Relaxed structures from a DFT study of an As dangling bond (backed by two Ga and one Al) near the interface of Al2O3 on As-terminated GaAs(001)

They can include metastable forms and reference structures, such as a clean host or a free molecule. Learned potentials proposed many of the starting structures, and made any amorphous part.

A reaction's end (Al56As56Ga48H5O78, charge +1), relaxed in r2SCAN:
243
Lattice="11.3358 0 0 0 11.3358 0 -0.0883 -0.3394 31.3893" pbc="T T T"
As 9.534 3.428 0.347
As 3.601 3.583 0.288
As 7.565 7.346 0.316
As 0.866 0.403 0.402
As 1.75 7.118 0.406
As 10.312 10.028 0.567
As 4.848 10.159 0.74
As 6.559 0.604 0.93
Ga 8.534 5.363 1.543
Ga 11.226 2.49 1.765
Ga 5.364 2.698 1.766
Ga 2.788 5.348 1.771
Ga 0.089 8.119 1.889
Ga 5.91 8.217 1.905
Ga 2.758 11.028 1.915
Ga 8.582 10.965 2.104
As 7.048 3.987 3.06
As 4.308 6.771 3.14
As 1.357 3.908 3.185
As 9.887 6.714 3.162
As 4.131 1.184 3.302
As 1.455 9.538 3.334
As 9.947 1.147 3.369
As 7.162 9.564 3.476
Ga 8.421 2.59 4.622
Ga 5.68 5.349 4.591
Ga 11.293 5.31 4.618
Ga 2.741 2.573 4.717
Ga 2.894 8.102 4.674
Ga 0.019 10.994 4.727
Ga 5.618 11.061 4.693
Ga 8.572 8.083 4.754
As 4.241 3.967 6.049
As 1.416 6.703 6.039
As 1.399 1.096 6.124
As 7.061 1.135 6.061
As 9.867 3.942 6.067
As 7.071 6.71 6.093
As 4.237 9.589 6.079
As 9.951 9.562 6.113
Ga 5.635 2.535 7.476
Ga 11.281 2.502 7.495
Ga 2.82 5.332 7.504
Ga 8.476 5.322 7.526
Ga 0.032 8.133 7.489
Ga 5.664 8.174 7.485
Ga 2.823 10.999 7.519
Ga 8.486 11.008 7.472
As 4.25 1.099 8.895
As 9.886 1.076 8.909
As 1.387 3.903 8.897
As 7.051 3.909 8.916
As 9.915 6.748 8.893
As 4.235 6.768 8.899
As 1.411 9.556 8.905
As 7.078 9.588 8.892
Ga 2.813 2.491 10.318
Ga 8.463 2.489 10.328
Ga 11.301 5.316 10.312
Ga 5.651 5.354 10.314
Ga 2.819 8.16 10.34
Ga 8.492 8.156 10.31
Ga 5.673 11.024 10.31
Ga 11.302 10.954 10.305
As 1.395 1.032 11.687
As 4.234 3.945 11.709
As 9.844 3.945 11.724
As 1.391 6.709 11.725
As 7.087 6.739 11.742
As 4.243 9.611 11.702
As 9.875 9.558 11.743
As 7.09 1.068 11.762
Ga 11.252 2.444 13.015
Ga 5.687 2.564 13.107
Ga 11.263 8.079 13.12
Ga 5.678 8.213 13.087
Ga 2.801 5.308 13.167
Ga 2.834 11.001 13.151
Ga 8.492 10.972 13.216
Ga 8.448 5.324 13.251
As 1.361 3.76 14.433
As 9.952 1.083 14.536
As 4.261 1.186 14.484
As 4.281 6.805 14.503
As 1.38 9.484 14.464
As 7.035 9.535 14.613
As 7.034 3.88 14.685
As 9.911 6.717 14.671
Ga 11.228 5.017 15.905
Ga 2.824 8.167 15.927
Ga 0.108 10.968 15.896
Ga 5.661 11.126 15.899
Ga 2.797 2.485 15.988
Ga 5.477 5.295 16.012
Ga 8.532 2.412 16.075
Ga 8.534 8.213 16.111
As 1.916 6.04 17.018
As 9.56 10.148 17.12
As 3.701 10.192 17.138
As 1.847 0.601 17.39
As 3.703 4.324 17.436
As 7.038 1.009 17.544
As 10.129 3.559 17.492
As 7.038 6.673 17.472
H 5.94 2.095 17.727
H 1.405 6.232 18.44
Al 8.686 5.187 18.535
Al 10.047 9.838 19.375
Al 4.255 10.252 19.474
O 9.742 6.096 19.612
Al 6.392 7.377 19.685
O 10.911 8.317 19.912
O 5.083 8.725 19.994
O 5.308 0.281 20.082
O 8.187 4.325 20.115
O 8.426 10.13 20.106
O 2.736 1.975 20.24
O 2.262 7.495 20.183
O 2.591 10.293 20.153
Al 7.269 0.117 20.251
Al 1.209 9.057 20.346
Al 1.498 0.546 20.378
O 5.48 3.246 20.422
O 5.135 6.247 20.444
O 0.076 10.632 20.382
O 8.246 1.593 20.569
Al 4.449 1.788 20.56
O 0.269 1.934 20.607
O 0.364 4.615 20.574
Al 1.562 5.904 20.688
Al 3.957 7.551 20.684
O 7.742 7.734 20.747
Al 7.247 3.069 20.804
O 2.85 4.668 20.765
Al 9.894 4.736 20.847
Al 9.587 7.407 20.832
Al 1.543 3.253 20.884
Al 4.591 4.693 21.126
Al 9.983 1.64 21.267
Al 7.872 9.219 21.825
O 9.702 3.261 22.042
O 9.722 6.046 22.078
O 9.602 8.855 22.106
O 1.076 9.033 22.127
O 7.182 10.892 22.089
O 1.822 0.575 22.252
O 4.415 1.703 22.339
Al 10.93 10.064 22.323
O 10.13 0.342 22.447
O 1.371 6.358 22.424
O 3.778 7.709 22.422
O 7.011 2.953 22.592
O 1.509 3.416 22.833
O 4.814 4.529 22.861
Al 3.445 0.379 23.019
Al 2.081 7.902 22.981
O 4.17 10.226 22.991
O 6.69 8.489 23.159
Al 4.95 8.778 23.266
Al 5.45 2.632 23.439
Al 8.582 3.065 23.4
Al 1.382 1.769 23.494
Al 1.359 5.043 23.587
Al 7.472 0.209 23.717
Al 9.537 5.956 23.781
O 11.14 10.219 24.147
O 8.631 1.523 24.17
Al 10.02 0.341 24.407
O 5.992 0.933 24.36
O 8.554 4.519 24.375
O 2.756 1.142 24.487
O -0.022 1.671 24.479
O 11.127 5.389 24.471
O 8.776 7.366 24.452
O 8.615 10.393 24.523
Al 4.61 5.063 24.602
O 2.727 5.574 24.595
O 2.056 8.446 24.652
Al 6.747 7.657 24.815
O 4.922 8.203 24.944
O 5.035 3.344 24.974
O 6.324 5.923 25.039
Al 9.136 8.884 25.305
Al 0.765 9.481 25.367
Al 7.561 4.903 25.841
Al 3.472 8.971 25.807
Al 5.585 0.355 25.991
O 4.229 10.572 25.972
Al 2.832 0.532 26.173
Al -0.047 1.916 26.218
Al 10.822 5.002 26.187
O 7.59 8.504 26.247
O 10.726 8.728 26.293
Al 2.679 6.01 26.381
O 1.877 10.341 26.355
O 10.291 0.472 26.47
O 4.129 5.044 26.482
O 10.6 3.4 26.645
Al 4.766 3.404 26.745
O 9.119 5.601 26.674
O 4.431 1.519 26.828
O 1.62 1.825 26.834
O 6.955 0.04 26.933
O 0.998 5.603 26.945
O 6.626 3.88 27.004
O 3.106 7.658 26.985
Al 7.706 8.406 27.974
Al 11.102 8.692 28.1
Al 10.271 0.279 28.233
O 3.836 3.188 28.419
Al 8.829 5.648 28.412
O 7.42 6.722 28.474
Al 6.901 0.141 28.647
Al 1.498 2.322 28.564
O 9.386 8.639 28.619
Al 4.401 1.428 28.739
O 1.006 7.589 28.698
O 0.182 10.348 28.656
O 11.056 1.744 28.837
Al 6.866 3.56 28.765
Al 1.005 5.71 28.801
Al 2.921 7.687 28.813
O 8.604 3.978 28.926
O 5.098 -0.21 29.017
O 6.253 1.933 28.984
O 2.834 5.815 29.015
O 8.755 0.002 29.111
O 2.585 0.953 29.082
O 0.786 3.911 29.131
O 10.412 5.917 29.195
O 7.053 9.509 29.218
O 4.799 7.757 29.318
O 2.929 9.448 29.336
O 5.717 4.86 29.432
Al 10.377 3.295 29.546
Al 3.945 4.489 29.639
Al 1.734 10.755 29.564
Al 4.74 9.546 29.73
Al 6.115 6.585 29.759
Al 8.751 9.725 29.978
H 10.346 6.306 30.084
H 6.861 0.411 30.861
H 0.741 5.763 31.083

A reaction's end (Al56As56Ga48H5O78, charge +1), relaxed in r2SCAN:
243
Lattice="11.3358 0 0 0 11.3358 0 -0.0883 -0.3394 31.3893" pbc="T T T"
As 9.408 3.404 0.333
As 3.622 3.555 0.273
As 1.064 6.518 0.278
As 7.515 7.317 0.348
As 0.845 0.433 0.389
H 0.012 5.5 0.647
As 10.302 10.047 0.569
As 4.822 10.158 0.748
As 6.529 0.588 0.942
Ga 8.458 5.371 1.601
Ga 2.687 5.289 1.704
Ga 11.153 2.47 1.786
Ga 5.334 2.677 1.781
Ga 0.014 8.092 1.826
Ga 5.854 8.188 1.903
Ga 2.724 11.034 1.91
Ga 8.535 10.926 2.106
As 7.002 3.957 3.085
As 4.201 6.748 3.076
As 1.306 3.873 3.19
As 9.833 6.725 3.189
As 4.092 1.17 3.312
As 1.414 9.494 3.272
As 9.876 1.126 3.374
As 7.105 9.536 3.481
Ga 5.59 5.343 4.561
Ga 11.245 5.301 4.614
Ga 2.686 2.543 4.725
Ga 8.372 2.573 4.654
Ga 2.837 8.081 4.651
Ga 5.573 11.041 4.698
Ga 11.317 10.953 4.691
Ga 8.511 8.065 4.776
As 4.186 3.953 6.043
As 1.37 6.691 6.035
As 1.344 1.059 6.113
As 7.011 1.115 6.074
As 9.828 3.931 6.071
As 6.995 6.687 6.082
As 4.184 9.565 6.067
As 9.906 9.552 6.108
Ga 5.588 2.528 7.479
Ga 11.24 2.482 7.492
Ga 2.776 5.325 7.504
Ga 8.421 5.31 7.519
Ga -0.012 8.124 7.487
Ga 5.612 8.16 7.485
Ga 2.778 10.978 7.516
Ga 8.449 10.997 7.479
As 4.205 1.087 8.89
As 9.848 1.067 8.914
As 1.348 3.89 8.892
As 7.009 3.898 8.918
As 9.868 6.739 8.885
As 4.191 6.757 8.903
As 1.37 9.542 8.909
As 7.036 9.574 8.888
Ga 2.777 2.484 10.319
Ga 8.427 2.484 10.333
Ga 5.615 5.349 10.318
Ga 11.262 5.309 10.307
Ga 2.782 8.152 10.347
Ga 8.456 8.15 10.31
Ga 11.269 10.948 10.31
Ga 5.638 11.019 10.309
As 1.363 1.028 11.69
As 4.201 3.938 11.711
As 9.81 3.94 11.726
As 1.355 6.7 11.726
As 7.055 6.734 11.743
As 4.212 9.606 11.703
As 9.841 9.553 11.745
As 7.056 1.063 11.765
Ga 11.225 2.445 13.021
Ga 5.659 2.564 13.114
Ga 11.235 8.079 13.123
Ga 5.655 8.214 13.09
Ga 2.775 5.307 13.173
Ga 2.809 11.002 13.154
Ga 8.465 10.973 13.222
Ga 8.42 5.325 13.255
As 1.336 3.761 14.439
As 9.929 1.085 14.543
As 4.236 1.186 14.491
As 4.262 6.806 14.505
As 1.357 9.486 14.465
As 7.013 9.534 14.62
As 7.009 3.882 14.691
As 9.884 6.719 14.672
Ga 11.206 5.026 15.908
Ga 2.804 8.171 15.927
Ga 0.09 10.97 15.903
Ga 5.639 11.126 15.905
Ga 2.775 2.491 15.997
Ga 5.461 5.304 16.027
Ga 8.515 2.424 16.082
Ga 8.519 8.217 16.121
As 1.891 6.058 17.017
As 9.555 10.143 17.137
As 3.684 10.191 17.15
As 1.831 0.603 17.398
As 3.675 4.34 17.443
As 7.027 1.011 17.542
As 10.114 3.572 17.5
As 7.038 6.68 17.489
H 5.929 2.095 17.727
H 1.394 6.281 18.434
Al 8.696 5.21 18.565
Al 10.056 9.841 19.393
Al 4.258 10.257 19.486
O 9.75 6.116 19.651
Al 6.414 7.393 19.707
O 10.926 8.33 19.938
O 5.091 8.733 20.01
O 5.319 0.284 20.081
O 8.193 4.347 20.137
O 8.43 10.135 20.112
O 2.744 1.991 20.244
O 2.264 7.503 20.212
O 2.595 10.314 20.169
Al 7.282 0.129 20.252
Al 1.496 0.572 20.378
O 5.492 3.245 20.402
O 5.151 6.255 20.442
Al 1.215 9.076 20.374
O 0.076 10.654 20.4
O 8.273 1.602 20.542
Al 4.457 1.792 20.554
O 0.278 1.963 20.588
O 0.373 4.635 20.592
Al 1.566 5.918 20.739
Al 3.967 7.551 20.692
Al 7.259 3.068 20.788
O 2.86 4.687 20.785
O 7.766 7.746 20.771
Al 1.552 3.272 20.904
Al 9.905 4.757 20.882
Al 9.612 7.422 20.881
Al 4.609 4.694 21.109
Al 10.001 1.66 21.259
Al 7.896 9.244 21.832
O 9.717 3.272 22.041
O 9.76 6.059 22.13
O 9.627 8.9 22.131
O 7.215 10.922 22.096
O 1.089 9.06 22.153
O 1.794 0.616 22.262
O 4.419 1.697 22.329
O 3.794 7.715 22.429
Al 10.955 10.122 22.356
O 10.161 0.405 22.481
O 1.356 6.376 22.47
O 7.027 2.911 22.57
O 4.859 4.517 22.832
O 1.504 3.447 22.859
Al 3.423 0.39 23.001
Al 2.098 7.918 22.994
O 4.154 10.238 22.977
O 6.709 8.524 23.152
Al 4.968 8.806 23.251
Al 5.467 2.614 23.42
Al 8.589 3.066 23.386
Al 1.37 1.803 23.533
Al 7.524 0.23 23.723
Al 1.346 5.065 23.651
Al 9.554 5.948 23.844
O 8.653 1.555 24.211
O 11.214 10.319 24.17
O 8.524 4.518 24.339
O 6.029 0.939 24.354
O 8.776 7.391 24.443
Al 10.061 0.408 24.485
O 2.764 1.143 24.481
O 8.666 10.42 24.544
O -0.009 1.794 24.574
Al 4.63 5.059 24.56
O 11.128 5.396 24.595
O 2.789 5.602 24.562
O 2.084 8.471 24.663
Al 6.768 7.67 24.8
O 5.018 3.335 24.941
O 4.956 8.241 24.929
O 6.306 5.936 25.001
Al 9.142 8.896 25.316
Al 0.8 9.514 25.375
Al 7.525 4.895 25.798
Al 3.516 9.001 25.788
Al 5.635 0.368 25.985
O 4.268 10.601 25.962
Al 2.875 0.542 26.162
Al 0.016 1.972 26.34
Al 2.758 6.043 26.341
O 7.602 8.512 26.258
O 10.751 8.748 26.281
Al 10.856 5.171 26.395
O 1.918 10.355 26.378
O 10.319 0.524 26.48
O 4.165 5.036 26.48
O 9.013 5.619 26.589
Al 4.774 3.394 26.711
O 4.489 1.531 26.835
O 1.727 1.869 26.815
O 7.005 0.056 26.928
O 10.664 3.496 26.869
O 1.157 5.641 26.933
O 6.609 3.849 26.966
O 3.195 7.684 26.959
Al 7.738 8.399 27.983
Al 11.142 8.7 28.093
Al 10.332 0.326 28.247
O 3.755 3.153 28.432
Al 8.857 5.655 28.362
Al 1.801 2.391 28.546
O 7.456 6.729 28.508
Al 6.959 0.125 28.642
O 10.573 5.513 28.626
O 9.434 8.607 28.616
Al 4.47 1.395 28.738
O 11.156 1.813 28.697
Al 6.878 3.557 28.728
O 1.061 7.629 28.68
O 0.207 10.363 28.659
Al 10.575 3.561 28.765
Al 2.986 7.712 28.751
O 8.591 3.971 28.864
Al 1.067 5.755 28.886
O 5.16 -0.239 29.003
O 6.266 1.932 28.987
O 8.816 0.023 29.108
O 2.676 0.896 29.071
O 1.056 3.903 29.083
O 2.927 5.902 29.095
O 7.133 9.529 29.222
O 4.864 7.79 29.293
O 5.713 4.844 29.391
O 2.953 9.433 29.376
Al 3.944 4.497 29.637
Al 1.762 10.755 29.556
Al 4.766 9.548 29.745
Al 6.127 6.567 29.75
Al 8.824 9.738 29.947
H 10.349 3.764 30.78
H 6.832 0.406 30.875

A reaction's end (Al56As56Ga48H5O78, charge +1), relaxed in r2SCAN:
243
Lattice="11.3358 0 0 0 11.3358 0 -0.0883 -0.3394 31.3893" pbc="T T T"
As 10.423 4.348 0.224
As 3.85 3.678 0.314
As 0.809 6.164 0.254
As 0.793 0.336 0.389
As 7.507 7.356 0.351
As 10.287 9.943 0.571
As 4.823 10.156 0.731
As 6.549 0.557 0.935
Ga 8.552 5.459 1.579
Ga 11.248 2.534 1.747
Ga 2.64 5.223 1.714
Ga 5.431 2.656 1.825
Ga 11.317 7.937 1.794
Ga 5.837 8.19 1.905
Ga 2.723 11.001 1.894
Ga 8.548 10.886 2.094
As 7.111 3.972 3.039
As 4.172 6.742 3.049
As 1.415 9.416 3.21
As 4.104 1.155 3.301
As 9.883 1.169 3.272
As 1.362 3.829 3.27
As 9.822 6.724 3.274
As 7.102 9.53 3.485
Ga 5.625 5.345 4.5
Ga 8.417 2.582 4.637
Ga 11.272 5.285 4.641
Ga 2.849 8.073 4.649
Ga -0.002 10.956 4.598
Ga 5.585 11.043 4.696
Ga 2.751 2.514 4.773
Ga 8.504 8.095 4.819
As 4.248 3.959 6.034
As 1.393 6.691 6.044
As 1.353 1.025 6.09
As 7.04 1.122 6.053
As 9.857 3.913 6.085
As 6.996 6.677 6.077
As 4.194 9.562 6.061
As 9.936 9.589 6.086
Ga 5.627 2.528 7.477
Ga 11.268 2.458 7.49
Ga 2.81 5.318 7.495
Ga 8.435 5.303 7.513
Ga 0.004 8.137 7.473
Ga 5.618 8.154 7.482
Ga 2.788 10.964 7.511
Ga 8.47 11.01 7.47
As 4.221 1.085 8.872
As 9.866 1.063 8.919
As 1.376 3.878 8.877
As 7.033 3.896 8.925
As 9.882 6.744 8.867
As 4.207 6.753 8.906
As 1.384 9.536 8.912
As 7.054 9.574 8.871
Ga 2.8 2.478 10.314
Ga 8.45 2.482 10.338
Ga 5.633 5.346 10.32
Ga 11.282 5.306 10.286
Ga 2.794 8.146 10.349
Ga 8.47 8.149 10.301
Ga 11.283 10.942 10.313
Ga 5.652 11.016 10.296
As 1.38 1.026 11.685
As 4.216 3.933 11.709
As 9.833 3.943 11.721
As 1.366 6.692 11.721
As 7.072 6.734 11.738
As 9.853 9.548 11.743
As 4.228 9.605 11.696
As 7.069 1.058 11.758
Ga 11.242 2.443 13.018
Ga 5.674 2.559 13.111
Ga 11.246 8.072 13.121
Ga 5.669 8.213 13.086
Ga 2.822 10.998 13.15
Ga 2.786 5.301 13.17
Ga 8.475 10.969 13.22
Ga 8.437 5.325 13.252
As 1.347 3.758 14.439
As 9.939 1.083 14.539
As 4.247 1.182 14.487
As 4.274 6.804 14.498
As 1.368 9.482 14.459
As 7.023 9.533 14.619
As 7.023 3.881 14.684
As 9.895 6.718 14.674
Ga 11.217 5.024 15.91
Ga 2.816 8.168 15.922
Ga 0.1 10.967 15.899
Ga 5.648 11.124 15.905
Ga 2.787 2.486 15.994
Ga 5.474 5.303 16.022
Ga 8.524 2.422 16.081
Ga 8.526 8.217 16.124
As 1.906 6.053 17.014
As 9.565 10.143 17.137
As 3.691 10.189 17.148
As 1.839 0.601 17.393
As 3.691 4.335 17.438
As 7.029 1.014 17.54
As 10.118 3.574 17.5
As 7.039 6.682 17.491
H 5.931 2.1 17.716
H 1.416 6.279 18.431
Al 8.694 5.207 18.569
Al 10.046 9.839 19.4
Al 4.247 10.254 19.49
O 9.74 6.114 19.661
Al 6.404 7.389 19.712
O 10.913 8.328 19.946
O 5.079 8.729 20.012
O 5.312 0.28 20.083
O 8.184 4.341 20.136
O 8.418 10.13 20.112
O 2.732 1.987 20.25
O 2.25 7.499 20.219
O 2.584 10.312 20.172
Al 7.273 0.124 20.26
Al 1.486 0.569 20.392
O 5.48 3.238 20.399
O 5.139 6.251 20.44
Al 1.203 9.074 20.382
O 0.067 10.652 20.405
O 8.264 1.598 20.541
Al 4.446 1.785 20.56
O 0.267 1.959 20.59
O 0.36 4.631 20.596
Al 1.551 5.915 20.749
Al 3.954 7.546 20.695
Al 7.247 3.062 20.785
O 2.846 4.685 20.785
O 7.754 7.743 20.779
Al 1.539 3.269 20.91
Al 9.893 4.756 20.892
Al 9.601 7.419 20.893
Al 4.596 4.688 21.104
Al 9.991 1.656 21.261
Al 7.882 9.24 21.84
O 9.705 3.267 22.041
O 9.749 6.056 22.142
O 9.615 8.901 22.138
O 7.205 10.921 22.101
O 1.077 9.059 22.161
O 1.78 0.618 22.273
O 4.404 1.692 22.334
O 3.781 7.712 22.432
Al 10.943 10.122 22.366
O 10.15 0.404 22.486
O 1.332 6.373 22.476
O 7.013 2.899 22.565
O 4.851 4.508 22.826
O 1.487 3.448 22.865
Al 3.407 0.392 23.017
Al 2.084 7.911 23
O 4.127 10.235 22.991
O 6.69 8.526 23.155
Al 4.949 8.807 23.258
Al 5.451 2.617 23.42
Al 8.574 3.06 23.382
Al 1.354 1.805 23.544
Al 7.51 0.229 23.729
Al 1.316 5.065 23.664
Al 9.538 5.941 23.859
O 8.639 1.554 24.214
O 11.203 10.324 24.18
O 8.492 4.515 24.323
O 6.015 0.941 24.357
O 8.758 7.391 24.444
Al 10.047 0.411 24.496
O 2.744 1.146 24.496
O 2.779 5.609 24.544
O 8.656 10.421 24.549
O -0.029 1.802 24.58
Al 4.61 5.058 24.551
O 11.104 5.384 24.617
O 2.068 8.458 24.668
Al 6.748 7.672 24.804
O 4.99 3.335 24.94
O 4.939 8.249 24.936
O 6.278 5.937 24.991
Al 9.128 8.893 25.316
Al 0.788 9.505 25.378
Al 7.493 4.886 25.781
Al 3.497 9.018 25.796
Al 5.623 0.381 25.992
O 4.26 10.611 25.975
Al 2.856 0.547 26.18
Al -0.011 1.997 26.343
Al 2.748 6.069 26.315
O 7.585 8.52 26.255
O 10.738 8.744 26.283
Al 10.832 5.172 26.444
O 1.919 10.338 26.375
O 10.303 0.541 26.499
O 4.141 5.044 26.477
O 8.96 5.605 26.573
Al 4.745 3.401 26.714
O 4.474 1.54 26.839
O 1.692 1.852 26.838
O 7.001 0.074 26.93
O 10.63 3.495 26.909
O 1.151 5.689 26.908
O 6.586 3.842 26.952
O 3.189 7.695 26.965
Al 7.728 8.419 27.978
Al 11.13 8.704 28.097
Al 10.325 0.34 28.265
Al 8.829 5.651 28.343
O 3.783 3.166 28.45
O 10.557 5.562 28.536
O 7.459 6.756 28.515
Al 6.953 0.15 28.642
Al 1.721 2.357 28.584
O 9.419 8.641 28.611
Al 4.458 1.413 28.741
Al 6.859 3.573 28.71
O 1.053 7.645 28.71
O 0.203 10.369 28.65
O 11.145 1.82 28.755
Al 1.061 5.771 28.844
Al 2.986 7.721 28.755
Al 10.567 3.596 28.878
O 8.56 3.991 28.909
O 5.159 -0.217 29.005
O 6.273 1.944 29
O 1.068 3.946 28.977
O 8.807 0.044 29.138
O 2.674 0.881 29.058
O 2.914 5.928 29.129
O 7.114 9.544 29.221
O 4.873 7.8 29.286
O 5.722 4.879 29.358
O 2.966 9.437 29.372
Al 3.96 4.534 29.614
Al 1.761 10.739 29.551
Al 6.134 6.586 29.747
Al 4.785 9.558 29.725
Al 8.803 9.744 29.953
H 1.117 2.208 30.681
H 6.819 0.427 30.868
H 1.812 2.459 30.882

A reaction's end (Al56As56Ga48H5O78, charge +1), relaxed in r2SCAN:
243
Lattice="11.3358 0 0 0 11.3358 0 -0.0883 -0.3394 31.3893" pbc="T T T"
As 9.619 3.447 0.088
As 3.635 3.582 0.258
As 1.103 6.55 0.282
As 7.547 7.308 0.308
As 0.871 0.393 0.388
H 0.034 5.495 0.524
As 10.313 10.031 0.556
As 4.853 10.149 0.738
As 6.554 0.59 0.917
Ga 8.558 5.283 1.423
Ga 11.168 2.504 1.664
Ga 2.708 5.301 1.72
Ga 5.355 2.658 1.774
Ga 0.001 8.092 1.833
Ga 5.898 8.181 1.881
Ga 2.749 11.004 1.9
Ga 8.566 10.949 2.091
As 7.05 3.971 3.005
As 9.83 6.674 3.132
As 4.237 6.756 3.062
As 1.316 3.862 3.161
As 4.105 1.158 3.295
As 9.928 1.16 3.314
As 1.431 9.48 3.264
As 7.141 9.539 3.456
Ga 5.638 5.33 4.516
Ga 8.397 2.576 4.593
Ga 11.266 5.297 4.581
Ga 2.86 8.075 4.641
Ga 2.704 2.548 4.702
Ga 8.54 8.045 4.734
Ga -0.004 10.97 4.657
Ga 5.601 11.035 4.678
As 7.043 1.119 6.038
As 9.844 3.928 6.039
As 4.219 3.952 6.009
As 1.388 6.683 6.015
As 4.207 9.565 6.05
As 1.365 1.059 6.092
As 7.019 6.683 6.055
As 9.93 9.546 6.069
Ga 5.614 2.525 7.45
Ga 8.471 10.991 7.445
Ga 11.256 2.481 7.466
Ga 2.802 5.318 7.476
Ga 8.444 5.307 7.494
Ga 0.01 8.125 7.461
Ga 5.635 8.155 7.463
Ga 2.799 10.979 7.497
As 4.227 1.088 8.869
As 9.865 1.062 8.89
As 1.368 3.887 8.869
As 7.029 3.897 8.897
As 9.888 6.739 8.863
As 4.211 6.753 8.883
As 1.388 9.541 8.89
As 7.057 9.574 8.866
Ga 2.795 2.483 10.3
Ga 8.445 2.48 10.313
Ga 5.633 5.346 10.301
Ga 11.282 5.308 10.286
Ga 2.8 8.15 10.328
Ga 8.475 8.149 10.291
Ga 11.285 10.947 10.292
Ga 5.657 11.017 10.29
As 1.379 1.028 11.675
As 4.216 3.937 11.698
As 9.828 3.939 11.71
As 1.371 6.7 11.712
As 7.072 6.734 11.727
As 4.229 9.605 11.688
As 9.856 9.554 11.732
As 7.072 1.062 11.751
Ga 11.24 2.443 13.01
Ga 5.673 2.562 13.103
Ga 11.249 8.079 13.111
Ga 5.67 8.213 13.078
Ga 2.822 11 13.14
Ga 2.788 5.305 13.161
Ga 8.436 5.324 13.24
Ga 8.478 10.973 13.212
As 1.345 3.762 14.433
As 9.939 1.087 14.538
As 4.247 1.185 14.483
As 4.275 6.806 14.496
As 1.368 9.488 14.456
As 7.023 9.536 14.613
As 7.023 3.883 14.682
As 9.895 6.72 14.664
Ga 11.217 5.029 15.905
Ga 2.815 8.17 15.917
Ga 0.099 10.971 15.897
Ga 5.648 11.127 15.903
Ga 2.786 2.492 15.989
Ga 5.474 5.305 16.02
Ga 8.525 2.428 16.081
Ga 8.526 8.217 16.115
As 1.906 6.057 17.014
As 9.564 10.143 17.135
As 3.689 10.193 17.148
As 1.837 0.607 17.395
As 3.69 4.338 17.438
As 7.031 1.014 17.545
As 10.117 3.583 17.504
As 7.041 6.686 17.495
H 5.934 2.099 17.731
H 1.415 6.28 18.433
Al 8.696 5.215 18.579
Al 10.043 9.844 19.396
Al 4.247 10.263 19.487
O 9.741 6.119 19.678
Al 6.407 7.397 19.713
O 10.91 8.335 19.952
O 5.08 8.739 20.015
O 5.306 0.291 20.088
O 8.42 10.143 20.12
O 8.185 4.351 20.153
O 2.247 7.503 20.227
O 2.582 10.315 20.173
Al 7.27 0.137 20.253
O 2.73 1.994 20.252
Al 1.481 0.576 20.377
O 5.478 3.253 20.423
O 5.14 6.261 20.448
Al 1.201 9.079 20.38
O 0.062 10.659 20.409
O 8.254 1.612 20.559
Al 4.444 1.799 20.562
O 0.261 1.969 20.595
O 0.361 4.638 20.612
Al 3.955 7.556 20.693
Al 7.244 3.079 20.808
O 2.848 4.689 20.798
Al 1.555 5.919 20.761
O 7.757 7.752 20.786
Al 1.539 3.273 20.915
Al 9.893 4.764 20.905
Al 9.603 7.428 20.905
Al 4.597 4.706 21.128
Al 9.984 1.672 21.267
Al 7.885 9.253 21.84
O 9.701 3.279 22.061
O 9.616 8.911 22.149
O 7.201 10.928 22.105
O 9.76 6.062 22.162
O 1.073 9.061 22.159
O 1.773 0.616 22.264
O 4.399 1.699 22.339
O 3.781 7.718 22.432
Al 10.946 10.137 22.358
O 10.146 0.419 22.49
O 1.35 6.37 22.497
O 7.009 2.928 22.593
O 1.494 3.441 22.869
O 4.843 4.544 22.853
Al 3.402 0.387 23.004
Al 2.086 7.922 22.997
O 4.141 10.238 22.99
O 6.701 8.527 23.165
Al 4.957 8.804 23.255
Al 5.444 2.612 23.435
Al 8.573 3.072 23.407
Al 1.345 1.797 23.541
Al 7.509 0.232 23.732
Al 1.338 5.053 23.672
Al 9.562 5.939 23.879
O 8.635 1.558 24.225
O 11.22 10.354 24.171
O 6.013 0.941 24.364
O 8.532 4.512 24.383
Al 10.046 0.419 24.49
O 2.734 1.126 24.488
O 8.771 7.38 24.463
O 8.662 10.426 24.548
O -0.036 1.822 24.589
Al 4.609 5.063 24.588
O 11.131 5.361 24.643
O 2.753 5.582 24.617
O 2.069 8.479 24.661
Al 6.752 7.66 24.806
O 4.941 3.321 24.942
O 4.937 8.216 24.927
O 6.306 5.926 25.029
Al 9.122 8.897 25.315
Al 0.791 9.528 25.37
Al 7.532 4.901 25.84
Al 3.501 8.978 25.784
Al 5.619 0.353 25.99
O 4.256 10.577 25.957
Al 2.863 0.525 26.164
O 7.58 8.522 26.25
O 10.735 8.766 26.268
Al -0.015 1.99 26.352
Al 10.849 5.093 26.441
Al 2.727 6.001 26.403
O 1.903 10.349 26.394
O 10.308 0.542 26.515
O 4.161 5.033 26.511
O 9.051 5.615 26.637
Al 4.739 3.374 26.711
O 4.461 1.507 26.834
O 1.701 1.862 26.818
O 6.995 0.056 26.929
O 6.577 3.826 26.945
O 10.664 3.464 27.016
O 1.134 5.561 27.046
O 3.16 7.665 26.955
Al 7.72 8.406 27.974
Al 11.117 8.731 28.073
Al 10.34 0.337 28.282
O 3.735 3.141 28.423
Al 8.868 5.675 28.412
O 7.444 6.734 28.482
Al 6.951 0.13 28.643
Al 1.73 2.274 28.553
O 9.417 8.606 28.604
Al 4.455 1.386 28.739
Al 6.817 3.567 28.713
O 1.032 7.665 28.666
Al 2.995 7.716 28.745
O 0.203 10.367 28.664
O 11.21 1.8 28.779
O 10.562 5.449 28.805
O 8.498 4.006 28.851
O 5.153 -0.243 28.995
O 6.238 1.934 28.982
Al 1.012 5.856 28.966
O 8.811 0.019 29.113
O 2.673 0.855 29.074
Al 10.367 3.501 29.097
O 2.893 5.908 29.083
O 7.117 9.531 29.217
O 4.862 7.785 29.268
O 1.141 3.85 29.356
O 5.683 4.863 29.366
O 2.961 9.416 29.378
Al 3.933 4.503 29.609
Al 1.758 10.715 29.582
Al 6.128 6.573 29.736
Al 4.781 9.542 29.741
Al 8.807 9.726 29.955
H 1.272 3.753 30.327
H 6.85 0.417 30.85
